Relaxed structures from a DFT study of Cu at the Σ7 (321)[-111] symmetric tilt grain boundary in fcc Rh

They can include metastable forms and reference structures, such as a clean host or a free molecule. Learned potentials proposed many of the starting structures, and made any amorphous part.

A slab (1 Cu and 143 Rh atoms, net moment 10.6 μB), relaxed in r2SCAN with the first 24 atoms held:
144
Lattice="8.7772 -4.1051 0 2.1943 8.2103 0 0 0 36.84" pbc="T T F"
Rh 3.808 -0.15 16.514
Rh 1.614 3.955 16.514
Rh 8.196 3.955 16.514
Rh 6.025 -1.67 17.04
Rh 3.83 2.435 17.04
Rh 10.413 2.435 17.04
Rh 8.342 -2.913 17.57
Rh 6.148 1.192 17.57
Rh 3.953 5.297 17.57
Rh 1.571 -0.426 17.893
Rh 8.153 -0.427 17.893
Rh 5.959 3.678 17.893
Rh 4.862 -0.426 18.942
Rh 2.667 3.678 18.942
Rh 9.25 3.678 18.942
Rh 2.856 1.192 19.265
Rh 9.439 1.192 19.265
Rh 7.245 5.297 19.265
Rh 9.316 -1.67 19.795
Rh 7.122 2.435 19.795
Rh 4.927 6.54 19.795
Rh 0.517 -0.15 20.321
Rh 7.099 -0.15 20.321
Rh 4.905 3.955 20.321
Rh 1.702 0.465 6.494
Rh 8.285 0.465 6.494
Rh 6.091 4.57 6.494
Rh 3.852 -1.027 6.952
Rh 1.657 3.078 6.952
Rh 8.24 3.078 6.952
Rh 6.043 -2.504 7.416
Rh 3.848 1.601 7.416
Rh 1.654 5.706 7.416
Rh 6.047 0.139 7.87
Rh 3.853 4.244 7.87
Rh 10.436 4.244 7.87
Rh 8.219 -1.35 8.346
Rh 6.025 2.755 8.346
Rh 3.83 6.86 8.346
Rh 1.641 1.311 8.912
Rh 8.223 1.311 8.912
Rh 6.029 5.416 8.912
Rh 3.854 -0.138 9.419
Rh 1.66 3.967 9.419
Rh 8.242 3.967 9.419
Rh 6.052 -1.599 9.923
Rh 3.858 2.506 9.923
Rh 10.441 2.506 9.923
Rh 8.242 -3.062 10.417
Rh 6.048 1.043 10.417
Rh 3.853 5.148 10.417
Rh 1.646 -0.429 10.939
Rh 8.229 -0.429 10.94
Rh 6.035 3.676 10.939
Rh 1.646 2.21 11.425
Rh 8.229 2.21 11.425
Rh 6.035 6.315 11.425
Rh 3.846 0.737 11.92
Rh 1.651 4.843 11.92
Rh 8.234 4.843 11.92
Rh 6.032 -0.747 12.454
Rh 3.838 3.358 12.454
Rh 10.421 3.358 12.454
Rh 8.237 -2.213 12.945
Rh 6.043 1.892 12.945
Rh 3.849 5.997 12.945
Rh 1.654 0.435 13.454
Rh 8.237 0.435 13.454
Rh 6.043 4.54 13.454
Rh 3.849 -1.023 13.973
Rh 1.654 3.082 13.973
Rh 8.237 3.082 13.973
Rh 6.039 -2.489 14.483
Rh 3.845 1.616 14.482
Rh 1.651 5.721 14.483
Rh 6.025 0.14 15.004
Rh 3.831 4.245 15.004
Rh 10.414 4.245 15.004
Rh 8.222 -1.333 15.466
Rh 6.028 2.772 15.466
Rh 3.834 6.877 15.466
Rh 1.654 1.333 15.987
Rh 8.237 1.332 15.987
Rh 6.042 5.438 15.988
Rh 7.139 -2.773 20.848
Rh 4.944 1.333 20.848
Rh 2.75 5.438 20.849
Rh 4.929 -1.332 21.369
Rh 2.736 2.773 21.37
Rh 9.319 2.773 21.37
Rh 2.732 0.14 21.832
Rh 9.316 0.14 21.831
Rh 7.121 4.247 21.831
Rh 0.552 1.616 22.352
Rh 7.135 1.618 22.351
Rh 4.942 5.723 22.354
Rh 7.139 -1.023 22.86
Rh 4.943 3.083 22.863
Rh 2.75 7.185 22.871
Rh 4.942 0.437 23.38
Rh 2.749 4.54 23.382
Rh 9.331 4.541 23.381
Rh 4.942 -2.212 23.891
Rh 2.748 1.893 23.889
Rh 9.328 1.891 23.889
Rh 2.74 -0.74 24.388
Rh 9.322 -0.744 24.383
Rh 7.125 3.36 24.382
Rh 0.55 0.742 24.919
Rh 7.131 0.741 24.911
Rh 4.939 4.846 24.917
Rh 7.129 -1.895 25.405
Rh 4.932 2.214 25.414
Rh 2.74 6.318 25.405
Rh 4.941 -0.424 25.897
Rh 2.741 3.679 25.899
Rh 9.323 3.676 25.894
Rh 2.752 1.039 26.419
Rh 9.333 1.045 26.421
Rh 7.141 5.15 26.417
Rh 9.341 -1.59 26.912
Rh 7.147 2.506 26.914
Rh 4.951 6.613 26.918
Rh 0.562 -0.14 27.42
Rh 7.13 -0.144 27.41
Rh 4.944 3.974 27.426
Rh 7.126 -2.796 27.919
Rh 4.923 1.315 27.928
Rh 2.729 5.426 27.913
Rh 4.925 -1.347 28.481
Rh 2.737 2.767 28.478
Rh 9.32 2.756 28.48
Rh 9.332 0.134 28.95
Rh 2.752 0.136 28.977
Rh 7.142 4.25 28.969
Rh 0.558 1.618 29.412
Rh 7.141 1.6 29.419
Rh 4.941 5.704 29.418
Rh 7.137 -1.028 29.879
Rh 4.977 3.072 29.868
Rh 2.757 7.209 29.871
Rh 4.995 0.458 30.339
Cu 2.817 4.566 30.277
Rh 9.38 4.575 30.337

A slab (1 Cu and 144 Rh atoms, net moment 11.2 μB), relaxed in r2SCAN with the first 24 atoms held:
145
Lattice="8.7772 -4.1051 0 2.1943 8.2103 0 0 0 36.84" pbc="T T F"
Rh 3.808 -0.15 16.514
Rh 1.614 3.955 16.514
Rh 8.196 3.955 16.514
Rh 6.025 -1.67 17.04
Rh 3.83 2.435 17.04
Rh 10.413 2.435 17.04
Rh 8.342 -2.913 17.57
Rh 6.148 1.192 17.57
Rh 3.953 5.297 17.57
Rh 1.571 -0.426 17.893
Rh 8.153 -0.427 17.893
Rh 5.959 3.678 17.893
Rh 4.862 -0.426 18.942
Rh 2.667 3.678 18.942
Rh 9.25 3.678 18.942
Rh 2.856 1.192 19.265
Rh 9.439 1.192 19.265
Rh 7.245 5.297 19.265
Rh 9.316 -1.67 19.795
Rh 7.122 2.435 19.795
Rh 4.927 6.54 19.795
Rh 0.517 -0.15 20.321
Rh 7.099 -0.15 20.321
Rh 4.905 3.955 20.321
Rh 1.697 0.466 6.492
Rh 8.28 0.466 6.492
Rh 6.086 4.572 6.492
Rh 3.847 -1.026 6.951
Rh 1.653 3.079 6.951
Rh 8.235 3.079 6.951
Rh 6.038 -2.503 7.415
Rh 3.844 1.602 7.415
Rh 1.649 5.707 7.415
Rh 6.043 0.14 7.869
Rh 3.848 4.245 7.869
Rh 10.431 4.245 7.869
Rh 8.214 -1.349 8.345
Rh 6.02 2.756 8.345
Rh 3.826 6.862 8.345
Rh 1.636 1.313 8.911
Rh 8.219 1.313 8.911
Rh 6.025 5.418 8.911
Rh 3.85 -0.137 9.418
Rh 1.655 3.968 9.418
Rh 8.238 3.968 9.418
Rh 6.048 -1.598 9.922
Rh 3.854 2.507 9.922
Rh 10.436 2.507 9.922
Rh 8.238 -3.061 10.416
Rh 6.044 1.044 10.416
Rh 3.849 5.149 10.416
Rh 1.642 -0.428 10.938
Rh 8.225 -0.428 10.939
Rh 6.031 3.677 10.939
Rh 1.642 2.211 11.424
Rh 8.225 2.211 11.424
Rh 6.031 6.316 11.424
Rh 3.842 0.738 11.919
Rh 1.648 4.843 11.919
Rh 8.231 4.843 11.919
Rh 6.029 -0.746 12.454
Rh 3.835 3.359 12.454
Rh 10.418 3.359 12.454
Rh 8.235 -2.213 12.944
Rh 6.04 1.893 12.944
Rh 3.846 5.998 12.944
Rh 1.652 0.436 13.453
Rh 8.235 0.436 13.453
Rh 6.041 4.541 13.453
Rh 3.846 -1.023 13.973
Rh 1.652 3.082 13.972
Rh 8.235 3.082 13.973
Rh 6.038 -2.489 14.482
Rh 3.843 1.616 14.482
Rh 1.649 5.722 14.482
Rh 6.024 0.14 15.004
Rh 3.83 4.245 15.004
Rh 10.412 4.245 15.004
Rh 8.221 -1.333 15.466
Rh 6.027 2.773 15.466
Rh 3.833 6.878 15.466
Rh 1.653 1.333 15.987
Rh 8.236 1.332 15.987
Rh 6.041 5.438 15.987
Rh 7.138 -2.772 20.844
Rh 4.944 1.332 20.849
Rh 2.75 5.437 20.85
Rh 4.931 -1.332 21.369
Rh 2.735 2.772 21.369
Rh 9.318 2.772 21.37
Rh 2.733 0.139 21.831
Rh 9.315 0.139 21.834
Rh 7.122 4.245 21.834
Rh 0.551 1.614 22.352
Rh 7.134 1.615 22.354
Rh 4.941 5.721 22.354
Rh 7.137 -1.025 22.866
Rh 4.943 3.082 22.863
Rh 2.75 7.185 22.862
Rh 4.943 0.436 23.384
Rh 2.75 4.54 23.383
Rh 9.332 4.543 23.38
Rh 4.943 -2.211 23.892
Rh 2.748 1.892 23.89
Rh 9.333 1.894 23.888
Rh 2.738 -0.748 24.382
Rh 9.321 -0.748 24.38
Rh 7.127 3.361 24.381
Rh 0.552 0.734 24.908
Rh 7.133 0.737 24.92
Rh 4.939 4.843 24.918
Rh 7.128 -1.893 25.41
Rh 4.932 2.212 25.411
Rh 2.739 6.313 25.416
Rh 4.932 -0.426 25.9
Rh 2.738 3.675 25.899
Rh 9.322 3.679 25.896
Rh 2.749 1.043 26.417
Rh 9.335 1.036 26.415
Rh 7.139 5.152 26.425
Rh 9.34 -1.599 26.916
Rh 7.138 2.506 26.914
Rh 4.95 6.614 26.916
Rh 0.564 -0.133 27.414
Rh 7.141 -0.134 27.432
Rh 4.946 3.967 27.419
Rh 7.12 -2.781 27.928
Rh 4.934 1.317 27.925
Rh 2.738 5.412 27.928
Rh 9.309 2.788 28.404
Rh 4.922 -1.343 28.494
Rh 2.73 2.753 28.501
Rh 2.754 0.144 28.968
Rh 9.329 0.115 28.973
Rh 7.135 4.254 28.967
Rh 0.541 1.589 29.426
Rh 4.934 5.708 29.423
Rh 7.149 1.617 29.467
Rh 7.133 -1.032 29.898
Rh 4.952 3.081 29.885
Rh 2.761 7.191 29.899
Rh 4.991 0.467 30.342
Rh 9.362 4.54 30.354
Rh 2.788 4.572 30.351
Cu 9.413 1.923 30.768

A slab (1 Cu and 143 Rh atoms, net moment 9.4 μB), relaxed in r2SCAN with the first 24 atoms held:
144
Lattice="8.7772 -4.1051 0 2.1943 8.2103 0 0 0 36.84" pbc="T T F"
Rh 3.808 -0.15 16.514
Rh 1.614 3.955 16.514
Rh 8.196 3.955 16.514
Rh 6.025 -1.67 17.04
Rh 3.83 2.435 17.04
Rh 10.413 2.435 17.04
Rh 8.342 -2.913 17.57
Rh 6.148 1.192 17.57
Rh 3.953 5.297 17.57
Rh 1.571 -0.426 17.893
Rh 8.153 -0.427 17.893
Rh 5.959 3.678 17.893
Rh 4.862 -0.426 18.942
Rh 2.667 3.678 18.942
Rh 9.25 3.678 18.942
Rh 2.856 1.192 19.265
Rh 9.439 1.192 19.265
Rh 7.245 5.297 19.265
Rh 9.316 -1.67 19.795
Rh 7.122 2.435 19.795
Rh 4.927 6.54 19.795
Rh 0.517 -0.15 20.321
Rh 7.099 -0.15 20.321
Rh 4.905 3.955 20.321
Cu 3.926 6.027 6.067
Rh 1.682 0.435 6.481
Rh 8.282 0.467 6.493
Rh 6.079 4.572 6.484
Rh 3.858 -1.019 6.935
Rh 1.647 3.074 6.937
Rh 8.243 3.082 6.95
Rh 6.03 -2.502 7.413
Rh 3.832 1.589 7.409
Rh 1.663 5.722 7.369
Rh 6.046 0.144 7.867
Rh 3.843 4.22 7.863
Rh 10.427 4.254 7.868
Rh 8.213 -1.343 8.342
Rh 6.021 2.753 8.334
Rh 3.823 6.893 8.43
Rh 1.634 1.325 8.907
Rh 8.226 1.317 8.911
Rh 6.029 5.412 8.908
Rh 3.855 -0.133 9.421
Rh 1.655 3.971 9.403
Rh 8.237 3.967 9.416
Rh 6.047 -1.596 9.92
Rh 3.854 2.506 9.919
Rh 10.429 2.506 9.921
Rh 8.236 -3.058 10.41
Rh 6.041 1.043 10.418
Rh 3.849 5.141 10.42
Rh 1.642 -0.426 10.939
Rh 8.223 -0.426 10.935
Rh 6.029 3.675 10.936
Rh 1.642 2.212 11.425
Rh 8.223 2.212 11.424
Rh 6.03 6.313 11.419
Rh 3.844 0.735 11.928
Rh 1.647 4.843 11.915
Rh 8.23 4.843 11.918
Rh 6.029 -0.748 12.453
Rh 3.835 3.357 12.454
Rh 10.418 3.361 12.454
Rh 8.234 -2.212 12.943
Rh 6.039 1.892 12.945
Rh 3.847 5.999 12.947
Rh 1.652 0.438 13.456
Rh 8.235 0.436 13.45
Rh 6.041 4.54 13.452
Rh 3.847 -1.025 13.973
Rh 1.652 3.081 13.969
Rh 8.235 3.081 13.972
Rh 6.038 -2.49 14.481
Rh 3.842 1.614 14.482
Rh 1.648 5.72 14.48
Rh 6.024 0.139 15.005
Rh 3.829 4.245 15.001
Rh 10.413 4.245 15.001
Rh 8.222 -1.332 15.466
Rh 6.026 2.772 15.466
Rh 3.832 6.877 15.465
Rh 1.652 1.334 15.99
Rh 8.236 1.332 15.986
Rh 6.041 5.438 15.986
Rh 7.139 -2.773 20.847
Rh 4.944 1.333 20.848
Rh 2.75 5.438 20.848
Rh 4.928 -1.331 21.369
Rh 2.737 2.774 21.369
Rh 9.32 2.774 21.367
Rh 2.732 0.142 21.833
Rh 9.316 0.141 21.829
Rh 7.12 4.247 21.83
Rh 0.553 1.617 22.347
Rh 7.134 1.618 22.349
Rh 4.94 5.726 22.355
Rh 7.137 -1.023 22.858
Rh 4.942 3.084 22.862
Rh 2.749 7.183 22.873
Rh 4.943 0.437 23.381
Rh 2.748 4.538 23.385
Rh 9.331 4.54 23.379
Rh 4.941 -2.212 23.89
Rh 2.748 1.894 23.891
Rh 9.327 1.888 23.889
Rh 2.738 -0.737 24.398
Rh 9.322 -0.744 24.379
Rh 7.124 3.36 24.379
Rh 0.55 0.742 24.917
Rh 7.131 0.74 24.909
Rh 4.938 4.848 24.912
Rh 7.13 -1.897 25.4
Rh 4.934 2.216 25.411
Rh 2.739 6.317 25.407
Rh 4.942 -0.424 25.899
Rh 2.742 3.685 25.905
Rh 9.323 3.674 25.887
Rh 2.751 1.04 26.417
Rh 9.339 1.045 26.421
Rh 7.139 5.148 26.414
Rh 9.34 -1.592 26.898
Rh 7.15 2.507 26.91
Rh 4.944 6.608 26.923
Rh 0.561 -0.146 27.412
Rh 7.123 -0.148 27.406
Rh 4.937 3.977 27.422
Rh 7.124 -2.799 27.913
Rh 4.922 1.316 27.918
Rh 2.728 5.394 27.996
Rh 4.92 -1.351 28.48
Rh 2.741 2.794 28.477
Rh 9.326 2.754 28.476
Rh 9.317 0.123 28.911
Rh 2.758 0.15 28.975
Rh 7.144 4.251 28.966
Rh 0.562 1.625 29.397
Rh 7.143 1.599 29.414
Rh 4.92 5.694 29.401
Rh 4.995 3.065 29.848
Rh 2.775 7.24 29.845
Rh 7.134 -1.029 29.874
Rh 4.993 0.465 30.331
Rh 9.383 4.582 30.331

A slab (1 Cu and 143 Rh atoms, net moment 2.1 μB), relaxed in r2SCAN with the first 24 atoms held:
144
Lattice="8.7772 -4.1051 0 2.1943 8.2103 0 0 0 36.84" pbc="T T F"
Rh 3.808 -0.15 16.514
Rh 1.614 3.955 16.514
Rh 8.196 3.955 16.514
Rh 6.025 -1.67 17.04
Rh 3.83 2.435 17.04
Rh 10.413 2.435 17.04
Rh 8.342 -2.913 17.57
Rh 6.148 1.192 17.57
Rh 3.953 5.297 17.57
Rh 1.571 -0.426 17.893
Rh 8.153 -0.427 17.893
Rh 5.959 3.678 17.893
Rh 4.862 -0.426 18.942
Rh 2.667 3.678 18.942
Rh 9.25 3.678 18.942
Rh 2.856 1.192 19.265
Rh 9.439 1.192 19.265
Rh 7.245 5.297 19.265
Rh 9.316 -1.67 19.795
Rh 7.122 2.435 19.795
Rh 4.927 6.54 19.795
Rh 0.517 -0.15 20.321
Rh 7.099 -0.15 20.321
Rh 4.905 3.955 20.321
Rh 1.702 0.465 6.494
Rh 8.285 0.465 6.494
Rh 6.091 4.57 6.494
Rh 3.852 -1.027 6.952
Rh 1.657 3.078 6.952
Rh 8.24 3.078 6.952
Rh 6.043 -2.504 7.416
Rh 3.848 1.601 7.416
Rh 1.654 5.706 7.416
Rh 6.047 0.139 7.87
Rh 3.853 4.244 7.87
Rh 10.436 4.244 7.87
Rh 8.219 -1.35 8.346
Rh 6.025 2.755 8.346
Rh 3.83 6.86 8.346
Rh 1.641 1.311 8.912
Rh 8.223 1.311 8.912
Rh 6.029 5.416 8.912
Rh 3.854 -0.138 9.419
Rh 1.66 3.967 9.419
Rh 8.242 3.967 9.419
Rh 6.052 -1.599 9.923
Rh 3.858 2.506 9.923
Rh 10.441 2.506 9.923
Rh 8.242 -3.062 10.417
Rh 6.048 1.043 10.417
Rh 3.853 5.148 10.417
Rh 1.646 -0.429 10.939
Rh 8.229 -0.429 10.94
Rh 6.035 3.676 10.939
Rh 1.646 2.21 11.425
Rh 8.229 2.21 11.425
Rh 6.035 6.315 11.425
Rh 3.846 0.737 11.92
Rh 1.651 4.843 11.92
Rh 8.234 4.843 11.92
Rh 6.032 -0.747 12.454
Rh 3.838 3.358 12.454
Rh 10.421 3.358 12.454
Rh 8.237 -2.213 12.945
Rh 6.043 1.892 12.945
Rh 3.849 5.997 12.945
Rh 1.654 0.435 13.454
Rh 8.237 0.435 13.454
Rh 6.043 4.54 13.454
Rh 3.849 -1.023 13.973
Rh 1.654 3.082 13.973
Rh 8.237 3.082 13.973
Rh 6.039 -2.489 14.483
Rh 3.845 1.616 14.482
Rh 1.651 5.721 14.483
Rh 6.025 0.14 15.004
Rh 3.831 4.245 15.004
Rh 10.414 4.245 15.004
Rh 8.222 -1.333 15.466
Rh 6.028 2.772 15.466
Rh 3.834 6.877 15.466
Rh 1.654 1.333 15.987
Rh 8.237 1.332 15.987
Rh 6.042 5.438 15.988
Rh 7.139 -2.773 20.848
Rh 4.944 1.333 20.848
Rh 2.75 5.438 20.849
Rh 4.929 -1.332 21.369
Rh 2.736 2.773 21.37
Rh 9.319 2.773 21.37
Rh 2.732 0.14 21.832
Rh 9.316 0.14 21.831
Rh 7.121 4.247 21.831
Rh 0.552 1.616 22.352
Rh 7.135 1.618 22.351
Rh 4.942 5.723 22.354
Rh 7.139 -1.023 22.86
Rh 4.943 3.083 22.863
Rh 2.75 7.185 22.871
Rh 4.942 0.437 23.38
Rh 2.749 4.54 23.382
Rh 9.331 4.541 23.381
Rh 4.942 -2.212 23.891
Rh 2.748 1.893 23.889
Rh 9.328 1.891 23.889
Rh 2.74 -0.74 24.388
Rh 9.322 -0.744 24.383
Rh 7.125 3.36 24.382
Rh 0.55 0.742 24.919
Rh 7.131 0.741 24.911
Rh 4.939 4.846 24.917
Rh 7.129 -1.895 25.405
Rh 4.932 2.214 25.414
Rh 2.74 6.318 25.405
Rh 4.941 -0.424 25.897
Rh 2.741 3.679 25.899
Rh 9.323 3.676 25.894
Rh 2.752 1.039 26.419
Rh 9.333 1.045 26.421
Rh 7.141 5.15 26.417
Rh 9.341 -1.59 26.912
Rh 7.147 2.506 26.914
Rh 4.951 6.613 26.918
Rh 0.562 -0.14 27.42
Rh 7.13 -0.144 27.41
Rh 4.944 3.974 27.426
Rh 7.126 -2.796 27.919
Rh 4.923 1.315 27.928
Rh 2.729 5.426 27.913
Rh 4.925 -1.347 28.481
Rh 2.737 2.767 28.478
Rh 9.32 2.756 28.48
Rh 9.332 0.134 28.95
Rh 2.752 0.136 28.977
Rh 7.142 4.25 28.969
Rh 0.558 1.618 29.412
Rh 7.141 1.6 29.419
Rh 4.941 5.704 29.418
Rh 7.137 -1.028 29.879
Rh 4.977 3.072 29.868
Rh 2.757 7.209 29.871
Rh 4.995 0.458 30.339
Cu 2.817 4.566 30.277
Rh 9.38 4.575 30.337

A slab (1 Cu and 143 Rh atoms, net moment 0.3 μB), relaxed in r2SCAN with the first 24 atoms held:
144
Lattice="8.7772 -4.1051 0 2.1943 8.2103 0 0 0 36.84" pbc="T T F"
Rh 3.808 -0.15 16.514
Rh 1.614 3.955 16.514
Rh 8.196 3.955 16.514
Rh 6.025 -1.67 17.04
Rh 3.83 2.435 17.04
Rh 10.413 2.435 17.04
Rh 8.342 -2.913 17.57
Rh 6.148 1.192 17.57
Rh 3.953 5.297 17.57
Rh 1.571 -0.426 17.893
Rh 8.153 -0.427 17.893
Rh 5.959 3.678 17.893
Rh 4.862 -0.426 18.942
Rh 2.667 3.678 18.942
Rh 9.25 3.678 18.942
Rh 2.856 1.192 19.265
Rh 9.439 1.192 19.265
Rh 7.245 5.297 19.265
Rh 9.316 -1.67 19.795
Rh 7.122 2.435 19.795
Rh 4.927 6.54 19.795
Rh 0.517 -0.15 20.321
Rh 7.099 -0.15 20.321
Rh 4.905 3.955 20.321
Cu 3.926 6.027 6.067
Rh 1.682 0.435 6.481
Rh 8.282 0.467 6.493
Rh 6.079 4.572 6.484
Rh 3.858 -1.019 6.935
Rh 1.647 3.074 6.937
Rh 8.243 3.082 6.95
Rh 6.03 -2.502 7.413
Rh 3.832 1.589 7.409
Rh 1.663 5.722 7.369
Rh 6.046 0.144 7.867
Rh 3.843 4.22 7.863
Rh 10.427 4.254 7.868
Rh 8.213 -1.343 8.342
Rh 6.021 2.753 8.334
Rh 3.823 6.893 8.43
Rh 1.634 1.325 8.907
Rh 8.226 1.317 8.911
Rh 6.029 5.412 8.908
Rh 3.855 -0.133 9.421
Rh 1.655 3.971 9.403
Rh 8.237 3.967 9.416
Rh 6.047 -1.596 9.92
Rh 3.854 2.506 9.919
Rh 10.429 2.506 9.921
Rh 8.236 -3.058 10.41
Rh 6.041 1.043 10.418
Rh 3.849 5.141 10.42
Rh 1.642 -0.426 10.939
Rh 8.223 -0.426 10.935
Rh 6.029 3.675 10.936
Rh 1.642 2.212 11.425
Rh 8.223 2.212 11.424
Rh 6.03 6.313 11.419
Rh 3.844 0.735 11.928
Rh 1.647 4.843 11.915
Rh 8.23 4.843 11.918
Rh 6.029 -0.748 12.453
Rh 3.835 3.357 12.454
Rh 10.418 3.361 12.454
Rh 8.234 -2.212 12.943
Rh 6.039 1.892 12.945
Rh 3.847 5.999 12.947
Rh 1.652 0.438 13.456
Rh 8.235 0.436 13.45
Rh 6.041 4.54 13.452
Rh 3.847 -1.025 13.973
Rh 1.652 3.081 13.969
Rh 8.235 3.081 13.972
Rh 6.038 -2.49 14.481
Rh 3.842 1.614 14.482
Rh 1.648 5.72 14.48
Rh 6.024 0.139 15.005
Rh 3.829 4.245 15.001
Rh 10.413 4.245 15.001
Rh 8.222 -1.332 15.466
Rh 6.026 2.772 15.466
Rh 3.832 6.877 15.465
Rh 1.652 1.334 15.99
Rh 8.236 1.332 15.986
Rh 6.041 5.438 15.986
Rh 7.139 -2.773 20.847
Rh 4.944 1.333 20.848
Rh 2.75 5.438 20.848
Rh 4.928 -1.331 21.369
Rh 2.737 2.774 21.369
Rh 9.32 2.774 21.367
Rh 2.732 0.142 21.833
Rh 9.316 0.141 21.829
Rh 7.12 4.247 21.83
Rh 0.553 1.617 22.347
Rh 7.134 1.618 22.349
Rh 4.94 5.726 22.355
Rh 7.137 -1.023 22.858
Rh 4.942 3.084 22.862
Rh 2.749 7.183 22.873
Rh 4.943 0.437 23.381
Rh 2.748 4.538 23.385
Rh 9.331 4.54 23.379
Rh 4.941 -2.212 23.89
Rh 2.748 1.894 23.891
Rh 9.327 1.888 23.889
Rh 2.738 -0.737 24.398
Rh 9.322 -0.744 24.379
Rh 7.124 3.36 24.379
Rh 0.55 0.742 24.917
Rh 7.131 0.74 24.909
Rh 4.938 4.848 24.912
Rh 7.13 -1.897 25.4
Rh 4.934 2.216 25.411
Rh 2.739 6.317 25.407
Rh 4.942 -0.424 25.899
Rh 2.742 3.685 25.905
Rh 9.323 3.674 25.887
Rh 2.751 1.04 26.417
Rh 9.339 1.045 26.421
Rh 7.139 5.148 26.414
Rh 9.34 -1.592 26.898
Rh 7.15 2.507 26.91
Rh 4.944 6.608 26.923
Rh 0.561 -0.146 27.412
Rh 7.123 -0.148 27.406
Rh 4.937 3.977 27.422
Rh 7.124 -2.799 27.913
Rh 4.922 1.316 27.918
Rh 2.728 5.394 27.996
Rh 4.92 -1.351 28.48
Rh 2.741 2.794 28.477
Rh 9.326 2.754 28.476
Rh 9.317 0.123 28.911
Rh 2.758 0.15 28.975
Rh 7.144 4.251 28.966
Rh 0.562 1.625 29.397
Rh 7.143 1.599 29.414
Rh 4.92 5.694 29.401
Rh 4.995 3.065 29.848
Rh 2.775 7.24 29.845
Rh 7.134 -1.029 29.874
Rh 4.993 0.465 30.331
Rh 9.383 4.582 30.331
